Relaxed structures from a DFT study of F on Si's site at the stacking fault on (110) in WSi2 (I4/mmm)

They can include metastable forms and reference structures, such as a clean host or a free molecule. Learned potentials proposed many of the starting structures, and made any amorphous part.

A guest at one site (FSi87W44), relaxed in r2SCAN:
132
Lattice="9.0289 0 0 4.4602 7.8503 0 -2.2572 0 24.9182" pbc="T T T"
Si 1.112 0.649 1.168
Si 5.627 0.649 1.168
W 3.37 1.964 1.168
W 7.885 1.963 1.168
Si 5.628 3.277 1.168
Si 10.143 3.277 1.168
Si 3.343 4.575 1.168
Si 7.857 4.574 1.168
W 5.6 5.889 1.168
W 10.115 5.888 1.168
Si 7.858 7.203 1.169
Si 12.373 7.202 1.169
W 0.002 0.004 3.438
W 4.515 0.003 3.437
Si 2.26 1.317 3.441
Si 6.773 1.317 3.442
Si 4.488 2.613 3.441
Si 9.002 2.614 3.441
W 2.232 3.928 3.438
W 6.746 3.928 3.437
Si 4.492 5.244 3.443
Si 9.004 5.243 3.44
Si 6.718 6.54 3.442
Si 11.232 6.54 3.441
Si 1.119 0.652 5.716
Si 5.629 0.653 5.719
W 3.379 1.967 5.706
W 7.89 1.97 5.709
Si 5.637 3.284 5.711
Si 10.152 3.284 5.71
Si 3.349 4.581 5.708
Si 7.862 4.581 5.712
W 5.61 5.894 5.71
W 10.121 5.897 5.703
Si 7.865 7.209 5.717
Si 12.382 7.21 5.714
W 0.01 0.01 7.976
W 4.522 0.005 7.979
Si 2.264 1.316 7.986
Si 6.777 1.317 7.99
Si 4.488 2.625 7.977
Si 9.009 2.617 7.979
W 2.239 3.937 7.953
W 6.755 3.934 7.98
Si 9.012 5.247 7.978
Si 4.504 5.252 7.983
Si 11.241 6.549 7.976
Si 6.736 6.556 8.022
W 3.372 2.011 10.172
W 7.893 1.962 10.225
Si 1.104 3.289 10.228
Si 5.605 3.303 10.231
Si 3.381 4.581 10.23
Si 7.913 4.576 10.222
W 5.608 5.892 10.239
W 10.153 5.877 10.204
Si 3.332 7.213 10.24
Si 5.631 0.631 10.257
Si 1.19 0.659 10.279
Si 7.841 7.295 10.394
W 5.669 1.986 12.403
Si 3.325 3.286 12.416
W 7.883 5.802 12.446
Si 10.127 7.134 12.445
Si 7.937 0.635 12.455
W 1.07 2 12.472
Si 7.889 3.289 12.455
Si 5.648 4.559 12.463
Si 10.152 4.556 12.45
W 3.367 5.885 12.472
Si 5.702 7.255 12.478
F 3.979 0.944 13.016
W 6.744 0.007 14.708
Si -0.01 1.306 14.722
Si 2.234 2.573 14.69
Si 6.718 2.593 14.713
W 4.482 3.891 14.713
W 8.995 3.915 14.746
Si 2.224 5.223 14.72
Si 6.737 5.23 14.716
Si 4.46 6.532 14.711
Si 8.935 6.552 14.685
Si 4.465 1.273 14.801
W 6.654 7.807 14.848
Si -1.161 0.638 16.993
Si 3.352 0.634 17.026
W 1.099 1.96 17.006
W 5.622 1.954 17.017
Si 3.359 3.265 16.984
Si 7.878 3.27 16.991
Si 1.069 4.561 16.995
Si 5.586 4.56 16.988
W 3.324 5.874 16.996
W 7.849 5.87 17.013
Si 5.574 7.183 16.992
Si 10.101 7.191 16.985
Si -0.011 1.307 19.264
Si 4.504 1.307 19.273
Si 2.218 2.604 19.266
Si 6.733 2.604 19.27
W 4.475 3.92 19.274
W 8.991 3.917 19.278
Si 2.218 5.231 19.264
Si 6.733 5.231 19.263
Si 4.445 6.528 19.267
Si 8.963 6.528 19.266
W 6.703 7.842 19.281
W 11.221 7.841 19.274
Si -1.151 0.643 21.538
Si 3.363 0.644 21.541
W 1.107 1.958 21.545
W 5.621 1.958 21.546
Si 3.364 3.272 21.54
Si 7.879 3.272 21.542
Si 1.079 4.569 21.539
Si 5.593 4.569 21.538
W 3.336 5.883 21.546
W 7.851 5.883 21.545
Si 5.593 7.196 21.543
Si 10.109 7.197 21.54
Si -0.005 1.312 23.814
Si 4.51 1.312 23.814
Si 2.224 2.609 23.813
Si 6.738 2.609 23.814
W 4.482 3.923 23.815
W 8.996 3.923 23.816
Si 2.226 5.237 23.814
Si 6.74 5.237 23.813
Si 4.454 6.534 23.813
Si 8.968 6.534 23.813
W 6.712 7.848 23.816
W 11.226 7.849 23.815

A guest at one site (FSi87W44), relaxed in r2SCAN:
132
Lattice="9.0289 0 0 4.4602 7.8503 0 -2.2572 0 24.9182" pbc="T T T"
Si 1.112 0.646 1.177
Si 5.63 0.647 1.175
W 3.37 1.959 1.163
W 7.887 1.961 1.167
Si 5.631 3.275 1.171
Si 10.144 3.274 1.181
Si 3.345 4.573 1.175
Si 7.861 4.573 1.168
W 5.602 5.887 1.167
W 10.117 5.887 1.164
Si 7.86 7.2 1.18
Si 12.373 7.199 1.179
Si 4.481 2.606 3.417
W 2.223 3.932 3.435
W 6.744 3.923 3.428
Si 6.715 6.532 3.449
W 4.452 7.844 3.442
W 8.979 7.837 3.437
Si 2.25 1.307 3.464
Si 6.767 1.306 3.457
Si 8.997 2.609 3.45
Si 4.481 5.235 3.457
Si 9.002 5.237 3.452
Si 11.228 6.532 3.452
W 3.329 1.936 5.621
Si 5.619 3.269 5.639
Si 1.12 0.648 5.735
W 7.867 1.965 5.721
Si 10.147 3.274 5.719
Si 7.859 4.568 5.739
W 5.599 5.863 5.719
W 10.128 5.885 5.703
Si 7.86 7.2 5.719
Si 12.373 7.197 5.713
Si 5.594 0.688 5.765
Si 3.363 4.52 5.767
F 4.953 2.89 7.859
W 0.028 0.016 7.986
Si 6.818 1.256 7.984
Si 2.374 1.364 7.978
Si 9.008 2.634 7.986
W 6.785 3.942 7.996
W 2.186 3.968 8.009
Si 9.004 5.239 7.982
Si 4.465 5.308 7.985
Si 6.741 6.525 7.988
Si 11.234 6.536 7.983
W 8.989 7.764 7.981
Si 1.156 0.646 10.225
Si 5.621 0.698 10.188
Si 1.083 3.285 10.25
Si 3.415 4.529 10.178
Si 7.895 4.575 10.207
W 5.596 5.887 10.248
Si 3.31 7.211 10.246
Si 7.832 7.212 10.233
W 3.355 1.955 10.312
W 7.876 1.959 10.251
Si 5.592 3.272 10.306
W 10.128 5.894 10.263
Si 10.093 7.222 12.448
Si 3.407 0.637 12.469
Si 7.916 0.645 12.465
W 1.108 1.965 12.486
W 5.638 1.957 12.499
Si 3.339 3.301 12.46
Si 7.864 3.287 12.458
Si 5.637 4.569 12.474
Si 10.148 4.571 12.462
W 3.344 5.89 12.477
W 7.861 5.885 12.478
Si 5.571 7.212 12.459
W 2.261 0.003 14.724
W 6.776 0 14.732
Si 0.003 1.317 14.728
Si 4.518 1.316 14.732
Si 2.23 2.616 14.727
Si 6.746 2.617 14.731
W 4.489 3.931 14.73
W 9.006 3.93 14.733
Si 2.234 5.243 14.727
Si 6.751 5.241 14.73
Si 4.459 6.541 14.725
Si 8.977 6.54 14.723
Si -1.144 0.649 17
Si 3.37 0.649 17
W 1.117 1.964 16.998
W 5.631 1.966 17
Si 3.377 3.28 17.001
Si 7.892 3.281 17.002
Si 1.087 4.575 17
Si 5.601 4.574 17.001
W 3.348 5.889 16.999
W 7.861 5.892 16.998
Si 5.607 7.206 17.001
Si 10.122 7.206 17
W 2.258 0.001 19.271
W 6.773 0.001 19.271
Si 0.003 1.316 19.273
Si 4.517 1.316 19.273
Si 2.23 2.612 19.273
Si 6.744 2.612 19.274
W 4.489 3.926 19.271
W 9.003 3.926 19.271
Si 2.233 5.241 19.273
Si 6.748 5.241 19.273
Si 4.46 6.537 19.273
Si 8.974 6.537 19.273
Si -1.143 0.649 21.546
Si 3.372 0.649 21.547
W 1.116 1.963 21.542
W 5.63 1.963 21.542
Si 3.374 3.277 21.545
Si 7.888 3.277 21.546
Si 1.088 4.574 21.547
Si 5.602 4.574 21.546
W 3.346 5.888 21.542
W 7.86 5.888 21.542
Si 5.604 7.202 21.546
Si 10.118 7.202 21.546
W 2.257 0 23.813
Si 0 1.313 23.818
Si 4.516 1.313 23.82
Si 2.229 2.61 23.819
Si 6.744 2.61 23.822
W 4.488 3.925 23.812
W 9.002 3.924 23.814
Si 2.231 5.239 23.82
Si 6.746 5.239 23.819
Si 4.459 6.536 23.822
Si 8.974 6.536 23.82
W 11.231 7.849 23.813

A guest at one site (FSi87W44), relaxed in r2SCAN:
132
Lattice="9.0289 0 0 4.4602 7.8503 0 -2.2572 0 24.9182" pbc="T T T"
Si 1.111 0.646 1.149
Si 5.628 0.649 1.178
W 3.373 1.963 1.157
W 7.881 1.972 1.163
Si 5.631 3.277 1.181
Si 10.138 3.276 1.186
Si 3.345 4.573 1.178
Si 7.858 4.573 1.181
W 5.608 5.878 1.163
W 10.111 5.884 1.168
Si 7.856 7.196 1.186
Si 12.371 7.199 1.196
W 4.5 0.003 3.445
Si 2.255 1.313 3.367
Si 6.774 1.314 3.446
W 2.225 3.911 3.444
W 6.753 3.93 3.43
Si 4.489 5.24 3.447
Si 8.998 5.237 3.441
W 4.424 7.83 3.359
Si 4.49 2.613 3.474
Si 9.024 2.562 3.499
Si 11.24 6.542 3.466
Si 6.684 6.581 3.5
Si 5.63 0.674 5.712
F 1.566 0.92 5.716
W 3.408 1.984 5.722
W 7.838 2.009 5.722
Si 5.634 3.278 5.713
Si 10.122 3.345 5.713
Si 3.367 4.562 5.714
Si 7.856 4.573 5.71
W 5.617 5.821 5.722
W 10.141 5.903 5.722
Si 7.905 7.149 5.713
Si 12.48 7.261 5.714
Si 9.022 2.561 7.931
Si 6.689 6.573 7.931
W 4.496 -0.001 7.992
Si 6.775 1.309 7.976
Si 4.489 2.615 7.953
W 2.225 3.908 7.997
W 6.755 3.93 8.014
Si 4.488 5.235 7.979
Si 9.001 5.233 7.983
Si 11.234 6.538 7.962
Si 2.254 1.306 8.052
W 4.419 7.819 8.091
Si 5.654 0.642 10.24
Si 1.077 3.276 10.227
Si 5.6 3.278 10.234
Si 3.375 4.566 10.242
Si 7.889 4.566 10.24
W 10.11 5.885 10.249
Si 3.3 7.208 10.221
Si 7.827 7.198 10.227
Si 1.145 0.635 10.268
W 3.378 1.964 10.261
W 7.882 1.968 10.255
W 5.614 5.879 10.255
Si 3.404 0.636 12.466
Si 7.914 0.639 12.457
W 1.117 1.963 12.48
W 5.63 1.96 12.483
Si 3.345 3.284 12.47
Si 7.859 3.281 12.465
Si 5.633 4.56 12.462
Si 10.147 4.564 12.463
W 3.348 5.889 12.474
W 7.861 5.884 12.481
Si 5.574 7.203 12.469
Si 10.088 7.206 12.466
Si 0.003 1.311 14.729
Si 4.518 1.311 14.731
Si 2.229 2.61 14.733
Si 6.743 2.611 14.731
W 4.488 3.925 14.727
W 9.004 3.924 14.727
Si 2.233 5.237 14.73
Si 6.748 5.236 14.731
Si 4.457 6.536 14.731
Si 8.974 6.536 14.732
W 6.719 7.848 14.727
W 11.234 7.849 14.728
Si -1.144 0.645 17.003
Si 3.37 0.645 17.004
W 1.116 1.961 16.997
W 5.631 1.962 16.997
Si 3.377 3.277 17.004
Si 7.892 3.277 17.004
Si 1.086 4.571 17.003
Si 5.6 4.571 17.004
W 3.347 5.886 16.997
W 7.861 5.887 16.997
Si 5.607 7.202 17.003
Si 10.122 7.203 17.003
W 2.259 -0.001 19.27
W 6.773 -0.001 19.269
Si 0.004 1.314 19.275
Si 4.518 1.314 19.276
Si 2.23 2.61 19.276
Si 6.744 2.61 19.276
W 4.489 3.924 19.27
W 9.003 3.924 19.27
Si 2.234 5.239 19.276
Si 6.748 5.239 19.276
Si 4.46 6.535 19.276
Si 8.974 6.535 19.276
Si -1.142 0.648 21.549
W 1.117 1.963 21.539
W 5.632 1.962 21.54
Si 3.376 3.277 21.548
Si 7.89 3.277 21.549
Si 5.604 4.574 21.55
W 3.347 5.888 21.54
W 7.861 5.887 21.54
Si 5.605 7.202 21.549
Si 10.118 7.201 21.548
Si 3.374 0.648 21.551
Si 1.088 4.574 21.551
W 2.26 0.001 23.812
Si 0.003 1.315 23.819
Si 4.517 1.314 23.828
Si 2.233 2.613 23.814
Si 6.746 2.612 23.822
W 4.49 3.926 23.809
W 9.004 3.926 23.812
Si 2.232 5.24 23.828
Si 6.746 5.239 23.827
Si 4.462 6.537 23.822
Si 8.974 6.536 23.824
W 11.231 7.849 23.808

A guest at one site (FSi87W44), relaxed in r2SCAN:
132
Lattice="9.0289 0 0 4.4602 7.8503 0 -2.2572 0 24.9182" pbc="T T T"
Si 5.632 0.676 1.169
F 1.565 0.912 1.167
W 3.405 1.981 1.172
W 7.833 2.011 1.171
Si 5.631 3.276 1.169
Si 10.118 3.343 1.169
Si 3.371 4.562 1.169
Si 7.859 4.573 1.168
W 5.619 5.817 1.172
W 10.143 5.902 1.171
Si 7.905 7.145 1.169
Si 12.47 7.256 1.168
W 4.5 0.001 3.445
Si 6.775 1.314 3.434
Si 4.491 2.613 3.407
Si 9.024 2.563 3.384
W 2.224 3.911 3.445
Si 4.491 5.24 3.434
Si 9 5.236 3.441
Si 11.24 6.541 3.419
Si 6.687 6.579 3.384
Si 2.258 1.313 3.514
W 6.754 3.93 3.464
W 4.428 7.831 3.528
Si 1.109 0.644 5.732
Si 5.626 0.647 5.703
W 3.374 1.962 5.734
W 7.882 1.97 5.728
Si 5.634 3.278 5.699
Si 10.141 3.277 5.694
Si 3.342 4.57 5.703
Si 7.856 4.571 5.7
W 5.607 5.879 5.729
W 10.112 5.884 5.723
Si 7.859 7.196 5.694
Si 12.372 7.199 5.688
W 4.517 0.001 7.995
Si 2.262 1.313 7.98
Si 6.775 1.312 7.971
Si 4.489 2.614 7.984
Si 9.003 2.614 7.976
W 2.233 3.925 7.995
W 6.748 3.926 7.998
Si 4.49 5.238 7.972
Si 9.005 5.237 7.973
Si 6.719 6.538 7.976
Si 11.23 6.537 7.975
W 4.459 7.849 7.999
Si 1.145 0.644 10.242
Si 5.66 0.645 10.239
W 3.373 1.962 10.247
W 7.888 1.962 10.243
Si 1.088 3.28 10.242
Si 5.602 3.281 10.243
Si 3.375 4.571 10.239
Si 7.891 4.57 10.24
W 5.603 5.888 10.243
W 10.117 5.887 10.246
Si 3.315 7.205 10.242
Si 7.833 7.205 10.242
Si 3.402 0.643 12.47
Si 7.916 0.643 12.468
W 1.116 1.962 12.474
W 5.631 1.963 12.474
Si 3.345 3.282 12.469
Si 7.86 3.281 12.468
Si 5.632 4.569 12.469
Si 10.146 4.568 12.469
W 3.347 5.887 12.474
W 7.86 5.887 12.474
Si 5.575 7.206 12.468
Si 10.089 7.207 12.468
W 2.259 0 14.723
W 6.773 0 14.723
Si 0.003 1.313 14.734
Si 4.517 1.313 14.735
Si 2.229 2.613 14.734
Si 6.743 2.613 14.734
W 4.488 3.925 14.724
W 9.003 3.925 14.723
Si 2.233 5.238 14.735
Si 6.748 5.238 14.735
Si 4.459 6.538 14.734
Si 8.973 6.537 14.735
Si -1.145 0.647 17.006
Si 3.37 0.646 17.009
W 1.116 1.963 16.991
W 5.63 1.962 16.993
Si 3.378 3.279 17.006
Si 7.891 3.279 17.007
Si 1.085 4.573 17.009
Si 5.6 4.572 17.007
W 3.346 5.888 16.993
W 7.86 5.888 16.992
Si 5.607 7.204 17.007
Si 10.12 7.203 17.005
W 2.259 0.001 19.265
Si 0.003 1.316 19.275
Si 4.517 1.315 19.283
Si 2.232 2.612 19.271
Si 6.744 2.612 19.279
W 4.489 3.926 19.263
W 9.003 3.926 19.264
Si 2.232 5.24 19.283
Si 6.746 5.24 19.282
Si 4.46 6.536 19.279
Si 8.973 6.535 19.28
W 11.23 7.849 19.261
Si -1.147 0.646 21.522
W 1.116 1.963 21.527
W 5.624 1.97 21.532
W 3.35 5.879 21.532
W 7.854 5.884 21.538
Si 3.371 0.649 21.552
Si 3.374 3.277 21.556
Si 7.88 3.276 21.56
Si 1.087 4.573 21.552
Si 5.6 4.573 21.556
Si 5.599 7.196 21.56
Si 10.113 7.199 21.568
Si -0.001 1.313 23.74
W 11.199 7.83 23.732
W 2.242 0.002 23.814
Si 4.517 1.314 23.822
Si 2.234 2.613 23.849
W 4.496 3.93 23.797
W 8.997 3.91 23.814
Si 2.232 5.24 23.822
Si 6.741 5.236 23.815
Si 8.984 6.541 23.837
Si 6.766 2.563 23.873
Si 4.429 6.579 23.873

A guest at one site (FSi87W44), relaxed in r2SCAN:
132
Lattice="9.0289 0 0 4.4602 7.8503 0 -2.2572 0 24.9182" pbc="T T T"
Si 1.124 0.654 1.148
Si 5.598 0.691 1.112
Si 3.366 4.526 1.112
Si 7.863 4.576 1.135
W 7.871 1.964 1.173
Si 5.628 3.275 1.244
Si 10.146 3.277 1.163
W 5.596 5.873 1.173
W 10.125 5.893 1.19
Si 7.862 7.202 1.163
Si 12.37 7.198 1.17
W 3.339 1.943 1.254
Si 2.254 1.311 3.416
Si 6.769 1.308 3.424
Si 8.999 2.61 3.433
Si 4.481 5.239 3.424
Si 9.004 5.24 3.429
Si 6.715 6.534 3.433
Si 11.228 6.535 3.429
W 4.454 7.847 3.448
Si 4.481 2.607 3.462
W 2.225 3.932 3.453
W 6.745 3.925 3.458
W 8.978 7.842 3.454
Si 1.111 0.646 5.703
Si 5.628 0.647 5.705
W 3.371 1.962 5.727
W 7.888 1.963 5.723
Si 5.635 3.279 5.708
Si 10.148 3.278 5.7
Si 3.343 4.573 5.705
Si 7.859 4.574 5.712
W 5.604 5.888 5.723
W 10.119 5.888 5.725
Si 7.863 7.204 5.7
Si 12.377 7.203 5.701
W 0 -0.001 7.993
W 4.515 0 7.992
Si 2.258 1.312 7.979
Si 6.775 1.313 7.977
Si 4.486 2.613 7.977
Si 9 2.612 7.975
W 2.231 3.925 7.992
W 6.745 3.925 7.993
Si 4.49 5.238 7.977
Si 9.006 5.238 7.978
Si 6.715 6.538 7.976
Si 11.231 6.538 7.977
Si 1.143 0.644 10.243
Si 5.658 0.644 10.242
W 3.372 1.962 10.24
W 7.887 1.963 10.242
Si 1.086 3.28 10.243
Si 5.602 3.281 10.243
Si 3.374 4.57 10.242
Si 7.888 4.57 10.243
W 5.603 5.888 10.242
W 10.117 5.888 10.241
Si 3.317 7.206 10.242
Si 7.831 7.206 10.243
Si 3.401 0.644 12.47
Si 7.915 0.644 12.47
W 1.116 1.963 12.472
W 5.63 1.962 12.471
Si 3.345 3.28 12.469
Si 7.858 3.28 12.47
Si 5.631 4.569 12.47
Si 10.146 4.569 12.47
W 3.345 5.887 12.471
W 7.861 5.888 12.472
Si 5.574 7.206 12.47
Si 10.089 7.206 12.47
W 2.258 0.001 14.721
W 6.772 0 14.72
Si 0.001 1.312 14.734
Si 4.518 1.313 14.736
Si 2.229 2.613 14.735
Si 6.743 2.612 14.737
W 4.489 3.926 14.719
W 9.003 3.925 14.721
Si 2.234 5.238 14.736
Si 6.749 5.238 14.735
Si 4.458 6.538 14.737
Si 8.974 6.538 14.736
Si -1.146 0.646 17.01
Si 3.371 0.647 17.008
W 1.114 1.961 16.986
W 5.631 1.963 16.99
Si 3.378 3.279 17.005
Si 7.891 3.278 17.013
Si 1.086 4.573 17.008
Si 5.602 4.573 17
W 3.347 5.888 16.989
W 7.862 5.888 16.988
Si 5.606 7.204 17.013
Si 10.12 7.203 17.012
Si -0.003 1.311 19.296
Si 4.512 1.308 19.288
Si 2.224 2.607 19.252
Si 6.742 2.61 19.28
W 4.488 3.925 19.255
W 8.996 3.932 19.26
Si 2.225 5.238 19.288
Si 6.747 5.24 19.284
Si 4.458 6.534 19.28
Si 8.972 6.534 19.285
W 6.721 7.842 19.259
W 11.226 7.846 19.265
W 1.082 1.943 21.459
W 5.614 1.964 21.54
Si 3.371 3.275 21.469
W 3.339 5.873 21.54
W 7.868 5.893 21.522
Si 10.113 7.199 21.543
Si -1.133 0.654 21.566
Si 3.341 0.691 21.601
Si 7.889 3.277 21.55
Si 1.109 4.526 21.601
Si 5.606 4.576 21.578
Si 5.605 7.202 21.55
W 6.797 0.014 23.816
Si 4.56 1.257 23.816
Si 0.095 1.368 23.816
Si 6.746 2.639 23.816
F 2.68 2.874 23.815
W 4.52 3.944 23.816
W 8.947 3.973 23.816
Si 6.746 5.239 23.816
Si 2.204 5.305 23.816
Si 4.485 6.524 23.816
Si 8.973 6.536 23.816
W 6.733 7.779 23.815
